Relaxed structures from a DFT study of an extra N atom in amorphous MoN

They can include metastable forms, forms that only their symmetry keeps from distorting, and reference structures, such as a clean host or a free molecule. Many lattices were held, and may come from another functional. Learned potentials proposed many of the starting structures, and made any amorphous part.

A cell of the glass with one added N atom (56 Mo and 57 N atoms), relaxed in r2SCAN:
113
Lattice="10.9723 0.0821 -0.1936 0.0798 10.902 0.2271 -0.1949 0.2266 11.0005" pbc="T T T"
N 4.127 0.096 0.002
Mo 0.981 3.546 0.061
N 8.897 8.456 0.068
N 2.008 5.338 0.282
Mo 5.831 9.788 0.389
Mo 8.87 0.907 0.508
Mo 8.28 3.74 0.497
N 1.122 7.671 0.494
Mo 5.76 2.874 0.597
N 0.615 10.17 0.758
Mo 3.051 6.837 1.206
N 4.403 8.435 1.157
N 7.566 10.479 1.182
N 4.084 3.686 1.444
Mo 1.102 0.929 1.534
N 6.664 6.791 1.563
Mo 0.543 6.079 1.659
N 9.61 7.015 2.015
Mo 8.062 8.598 1.964
N 10.114 1.098 2.084
N 0.904 3.036 2.146
Mo 5.411 5.17 2.057
Mo 1.431 8.916 2.092
Mo 3.726 10.251 2.095
N 5.892 1.784 2.3
N 8.855 3.986 2.347
Mo 2.571 4.508 2.432
N 2.865 1.077 2.474
Mo 8.039 5.769 2.613
Mo 5.667 8.117 2.739
N 3.909 6.179 3.029
Mo 6.594 10.795 2.98
N 10.875 9.242 3.16
Mo 7.047 3.185 3.276
Mo 9.865 2.652 3.385
N 0.896 5.546 3.644
N 2.693 9.009 3.748
N 8.115 9.614 3.71
Mo 4.41 1.419 3.837
N 6.466 5.087 3.845
Mo 10.636 7.288 3.831
Mo 9.716 10.733 3.796
Mo 1.703 2.101 3.876
N 3.262 3.422 4.027
Mo 2.375 6.963 4.162
N 8.975 6.186 4.446
N 1.331 0.41 4.848
N 5.89 8.191 4.779
N 5.864 10.938 4.82
N 5.789 2.543 4.917
N 8.505 3.388 4.92
Mo 8.121 7.943 4.884
Mo 5.048 6.239 4.963
Mo 4.27 9.62 5.028
N 0.166 2.736 5.122
Mo 1.638 4.335 5.216
Mo 0.993 9.253 5.206
Mo 7.839 1.58 5.409
N 10.104 8.326 5.514
Mo 7.591 5.331 5.639
N 3.168 5.716 5.665
Mo 10.715 0.908 5.787
N 8.994 10.901 5.849
Mo 4.241 3.526 5.853
Mo 5.34 0.963 6.334
N 5.711 4.734 6.309
N 0.198 5.353 6.309
Mo 2.709 0.883 6.35
Mo 10.005 3.806 6.362
N 2.744 9.463 6.402
N 2.375 2.929 6.675
Mo 2.849 7.467 6.798
Mo 6.054 8.223 6.777
Mo 0.319 7.195 7.122
N 7.131 1.738 7.233
Mo 9.736 9.428 7.244
N 5.254 9.998 7.218
N 8.556 4.827 7.337
N 7.817 8.62 7.671
Mo 5.533 5.953 7.826
Mo 1.288 4.357 7.871
N 10.725 11.091 7.934
N 10.789 2.997 8.023
N 4.455 7.662 7.951
Mo 7.955 6.582 8.149
Mo 1.544 9.89 8.074
N 1.843 6.29 8.294
Mo 3.637 2.575 8.389
N 2.536 0.874 8.489
N 0.202 8.438 8.775
Mo 6.238 1.87 8.863
Mo 4.382 10.732 8.896
Mo 9.766 4.576 8.976
Mo 10.515 1.497 9.379
N 2.343 3.695 9.539
N 2.852 9.292 9.494
Mo 7.829 9.47 9.478
N 5.133 3.376 9.582
N 4.76 6.029 9.698
N 6.333 10.894 9.651
N 8.102 5.413 9.939
Mo 0.63 6.594 9.902
Mo 4.259 8.033 9.958
N 9.151 11.081 10.031
Mo 10.416 9.355 10.205
N 6.23 8.291 10.262
N 9.82 3.248 10.543
Mo 3.761 4.585 10.547
Mo 2.091 10.949 10.59
N 1.21 1.853 10.721
N 7.276 2.246 10.719
Mo 6.46 6.223 10.722
Mo 9.209 6.785 10.906

A cell of the glass with one added N atom (56 Mo and 57 N atoms), relaxed in r2SCAN:
113
Lattice="10.7448 -0.1602 0.0032 -0.1584 11.0033 0.1257 0.0035 0.1262 10.7966" pbc="T T T"
N 1.951 3.954 0.144
Mo 0.574 5.925 0.077
Mo 5.917 5.664 0.419
Mo 0.028 8.586 0.538
N 1.998 0.086 0.628
N 7.731 2.045 0.836
N 10.247 2.497 0.846
N 2.01 8.259 0.787
N 5.707 3.733 0.904
N 7.886 5.296 0.862
Mo 8.532 9.95 0.952
N 4.708 0.254 1.237
N 4.109 5.935 1.248
Mo 0.202 0.824 1.253
Mo 3.701 3.765 1.251
Mo 5.894 9.544 1.445
Mo 5.812 1.863 1.622
N 6.102 7.548 1.78
Mo 3.178 9.724 1.813
Mo 0.833 3.737 1.892
N 9.237 8.319 1.907
N 0.953 5.729 2.007
Mo 2.619 6.781 2.204
Mo 2.764 1.279 2.319
N 9.164 0.084 2.376
Mo 8.938 2.384 2.488
Mo 7.996 4.975 2.769
Mo 10.257 6.717 2.789
N 1.029 0.218 3.035
N 4.191 2.575 3.061
Mo 5.352 6.202 3.15
Mo 7.571 7.869 3.153
N 6.992 1.739 3.286
N 2.999 8.422 3.271
Mo 10.249 9.542 3.426
Mo 7.231 10.718 3.608
N 3.43 10.848 3.727
Mo 3.031 4.011 3.869
N 6.39 4.644 3.931
Mo 0.446 1.971 3.96
N 1.087 3.863 3.97
N 3.402 5.975 4.044
Mo 5.218 0.991 4.171
N 8.736 6.332 4.191
Mo 4.694 9.303 4.291
Mo 10.025 4.49 4.438
N 9.362 2.431 4.584
N 0.396 6.352 4.603
N 6.065 7.54 4.557
N 8.464 9.196 4.562
Mo 7.442 3.057 4.836
Mo 1.956 7.583 4.824
Mo 1.923 0.156 4.93
N 0.888 9.338 5.106
N 6.188 10.481 5.35
Mo 10.136 7.766 5.401
Mo 7.198 5.836 5.499
N 5.704 2.345 5.618
N 3.528 0.857 5.936
N 3.233 3.562 5.876
N 3.711 8.309 5.897
N 0.983 1.762 5.959
Mo 3.486 5.561 6.04
Mo 9.691 1.187 6.382
N 5.378 5.641 6.405
N 10.466 4.348 6.521
Mo 7.732 9.652 6.6
N 8.067 2.525 6.729
Mo 4.153 10.149 6.748
Mo 6.769 0.933 6.802
Mo 5.584 7.747 6.754
Mo 1.481 3.589 6.912
N 0.885 7.453 6.856
Mo 4.458 2.321 7.085
N 8.147 5.39 7.107
N 9.365 8.542 7.227
Mo 0.551 9.529 7.308
Mo 2.253 0.779 7.636
N 8.466 0.206 7.73
Mo 2.815 7.402 7.736
N 5.924 9.815 7.691
N 0.186 0.444 7.857
Mo 0.558 5.76 7.921
Mo 8.083 7.142 7.921
N 2.596 9.639 7.929
Mo 9.163 3.578 7.997
N 4.412 3.894 8.311
Mo 5.208 5.775 8.463
N 5.975 1.542 8.633
N 1.776 2.668 8.629
N 4.664 7.758 8.709
Mo 2.724 4.662 9.118
Mo 9.335 9.925 9.085
Mo 10.685 1.698 9.168
N 7.56 3.545 9.248
N 3.402 0.618 9.312
Mo 6.476 8.712 9.31
N 9.957 5.135 9.444
N 1.939 6.575 9.441
N 0.431 9.244 9.432
N 6.809 6.56 9.496
Mo 7.835 1.539 9.715
Mo 5.633 3.284 9.752
N 8.424 8.352 9.824
Mo 2.312 9.871 9.998
Mo 5.169 0.305 10.097
Mo 3.561 7.36 10.342
N 9.573 0.463 10.351
Mo 2.424 2.049 10.544
Mo 8.963 6.579 10.523
N 6.85 10.409 10.507
Mo 8.899 3.801 10.799
N 4.26 9.295 10.902

A cell of the glass after its guest was taken out (56 Mo and 56 N atoms), relaxed in r2SCAN:
112
Lattice="10.7448 -0.1602 0.0032 -0.1584 11.0033 0.1257 0.0035 0.1262 10.7966" pbc="T T T"
N 1.924 3.955 0.12
Mo 5.968 5.643 0.376
Mo 0.042 8.646 0.5
N 1.995 0.078 0.602
N 2.02 8.249 0.734
N 7.685 2.045 0.832
N 10.195 2.523 0.879
N 7.921 5.423 0.903
Mo 8.555 9.972 0.939
N 5.653 3.724 0.971
N 4.75 0.181 1.194
Mo 0.207 0.865 1.24
Mo 3.651 3.699 1.24
N 4.125 5.886 1.22
Mo 5.939 9.505 1.454
Mo 5.772 1.821 1.633
N 6.135 7.542 1.826
Mo 3.196 9.715 1.766
Mo 0.785 3.785 1.871
N 9.205 8.338 1.883
N 0.975 5.767 1.963
Mo 2.648 6.817 2.151
Mo 2.724 1.309 2.296
N 9.112 0.104 2.37
Mo 8.885 2.36 2.498
Mo 10.27 6.799 2.675
Mo 8.001 4.992 2.804
N 0.982 0.242 3.022
N 4.15 2.57 3.083
Mo 5.347 6.195 3.115
Mo 7.648 7.753 3.23
N 2.979 8.441 3.249
N 6.959 1.706 3.295
Mo 10.204 9.571 3.44
Mo 7.179 10.682 3.595
N 3.412 10.849 3.667
Mo 0.434 2.006 3.937
N 1.043 3.918 3.941
Mo 2.996 4.021 3.9
N 6.361 4.596 3.857
N 3.334 5.974 3.99
Mo 5.177 1.001 4.175
Mo 4.641 9.293 4.269
Mo 9.978 4.502 4.48
N 0.202 6.413 4.518
N 9.354 2.406 4.587
N 6.054 7.521 4.562
N 8.402 9.135 4.586
Mo 7.439 3.072 4.818
Mo 1.829 7.614 4.75
Mo 1.933 0.165 4.872
N 0.854 9.398 5.131
Mo 7.046 5.879 5.401
Mo 10.026 7.831 5.417
N 6.161 10.544 5.382
N 5.708 2.385 5.611
N 3.512 0.911 5.871
N 0.965 1.772 5.927
N 3.3 3.611 5.883
N 3.647 8.231 5.852
Mo 3.422 5.661 6.006
N 8.714 6.352 6.115
Mo 9.637 1.185 6.349
N 5.312 5.613 6.373
N 10.48 4.312 6.537
Mo 7.711 9.671 6.633
Mo 4.244 10.226 6.631
N 8.101 2.606 6.726
Mo 5.54 7.779 6.724
Mo 6.773 1.014 6.808
N 0.883 7.39 6.778
Mo 1.556 3.586 6.882
Mo 4.473 2.308 7.085
N 9.386 8.679 7.242
Mo 0.677 9.415 7.38
Mo 2.248 0.763 7.608
N 0.178 0.356 7.744
N 5.92 9.72 7.693
N 8.439 0.259 7.759
Mo 8.089 7.15 7.839
Mo 2.752 7.62 7.802
Mo 0.631 5.737 7.899
N 2.788 9.691 7.929
Mo 9.321 3.499 8.054
N 4.522 3.835 8.37
Mo 5.309 5.7 8.395
N 1.75 2.638 8.589
N 6.005 1.532 8.662
N 4.693 7.633 8.685
Mo 9.377 9.938 9.021
Mo 10.652 1.62 9.09
Mo 2.781 4.613 9.099
N 7.663 3.544 9.181
N 3.43 0.699 9.275
Mo 6.476 8.648 9.313
N 9.977 5.088 9.406
N 2.014 6.517 9.408
N 6.876 6.498 9.428
N 0.485 9.167 9.42
Mo 7.846 1.523 9.715
N 8.427 8.338 9.739
Mo 5.795 3.309 9.823
Mo 2.39 9.882 9.97
Mo 5.18 0.255 10.055
N 9.602 0.461 10.36
Mo 9.002 6.582 10.447
Mo 3.61 7.306 10.368
Mo 2.346 2.047 10.498
N 6.864 10.371 10.52
Mo 8.841 3.826 10.84
Mo 0.603 6.05 10.821
N 4.286 9.264 10.803

A cell of the glass with one added N atom (56 Mo and 57 N atoms), relaxed in r2SCAN:
113
Lattice="10.7086 -0.1 0.0716 -0.1026 10.9408 0.0457 0.0728 0.0452 10.838" pbc="T T T"
Mo 5.525 8.094 0.095
Mo 0.003 10.519 0.116
N 1.752 2.473 0.476
Mo 2.941 4.103 0.539
Mo 10.384 4.839 0.561
N 2.003 10.692 0.723
Mo 1.913 6.861 0.814
Mo 7.887 2.797 0.939
N 3.617 8.138 1.048
N 6.37 1.333 1.095
Mo 10.498 2.081 1.09
Mo 7.907 10.852 1.123
N 6.214 6.545 1.535
N 8.47 4.786 1.551
N 6.156 9.568 1.593
Mo 7.65 8.123 1.693
N 3.986 2.743 1.823
N 3.195 5.681 1.934
Mo 2.469 1.282 2.023
N 0.406 3.956 2.021
N 0.402 6.428 2.043
Mo 10.321 8.153 2.055
N 8.838 1.458 2.246
Mo 2.689 9.345 2.427
N 6.65 3.343 2.725
N 0.676 9.68 2.743
N 8.716 9.681 2.679
N 4.024 0.051 2.753
Mo 4.62 6.879 2.767
Mo 6.916 5.223 2.97
N 8.729 6.989 2.986
Mo 10.303 0.211 3.115
Mo 5.402 1.759 3.082
Mo 9.73 5.138 3.17
Mo 3.861 4.19 3.326
Mo 2.097 6.648 3.602
N 1.422 1.034 3.719
Mo 0.929 3.06 3.682
Mo 5.307 9.694 3.696
Mo 7.852 2.114 3.922
N 6.661 0.382 4.049
N 9.558 3.33 4.096
N 2.08 4.625 4.312
N 6.578 8.242 4.396
N 3.964 6.562 4.641
Mo 1.01 9.082 4.639
Mo 3.14 0.326 4.684
Mo 8.01 9.844 4.667
N 4.998 3.1 4.826
N 9.216 0.662 4.877
N 7.115 5.332 4.974
N 9.751 5.829 5.075
Mo 8.219 7.287 5.088
Mo 3.516 8.422 5.115
N 9.705 8.697 5.161
Mo 5.179 5.161 5.411
Mo 0.361 0.879 5.633
Mo 3.084 3.225 5.551
Mo 8.539 4.038 5.626
Mo 5.866 1.235 5.742
Mo 0.759 5.446 5.665
N 1.459 7.338 5.69
N 1.139 2.647 5.785
N 7.404 2.408 5.936
N 1.554 10.381 6.107
Mo 5.991 8.887 6.301
N 3.904 1.235 6.422
Mo 8.486 0.545 6.885
N 3.879 4.501 6.977
N 5.506 6.776 7.036
N 8.403 6.863 7.035
N 4.009 9.159 6.962
Mo 9.01 8.944 7.102
N 6.27 10.725 7.223
Mo 2.017 8.589 7.337
Mo 0.367 3.463 7.451
N 10.264 1.381 7.559
N 9.042 3.801 7.608
N 0.455 5.568 7.69
N 0.018 8.678 8.013
Mo 4.397 0.039 8.09
Mo 4.047 2.616 8.147
N 5.968 3.14 8.118
Mo 0.425 10.696 8.109
Mo 5.5 5.112 8.278
Mo 9.114 5.643 8.347
N 2.65 6.82 8.348
Mo 2.31 4.812 8.377
Mo 7.056 7.441 8.389
N 1.908 2.653 8.49
Mo 4.36 7.788 8.488
N 7.809 1.31 8.653
N 2.326 10.429 8.684
Mo 7.618 3.35 9.072
Mo 7.114 10.248 9.092
Mo 0.772 7.061 9.235
Mo 9.626 1.363 9.525
N 4.069 4.214 9.63
N 5.657 6.541 9.688
N 4.381 9.43 9.733
Mo 2.388 1.272 9.819
N 4.466 1.269 9.772
N 9.43 6.312 10.221
N 8.807 10.451 10.227
N 1.495 5.228 10.308
N 9.585 3.245 10.364
Mo 8.985 8.379 10.424
Mo 2.465 9.123 10.375
Mo 7.412 5.98 10.725
N 6.657 4.086 10.755
Mo 5.535 10.78 10.801
Mo 5.101 2.887 10.881
N 0.378 8.423 10.855
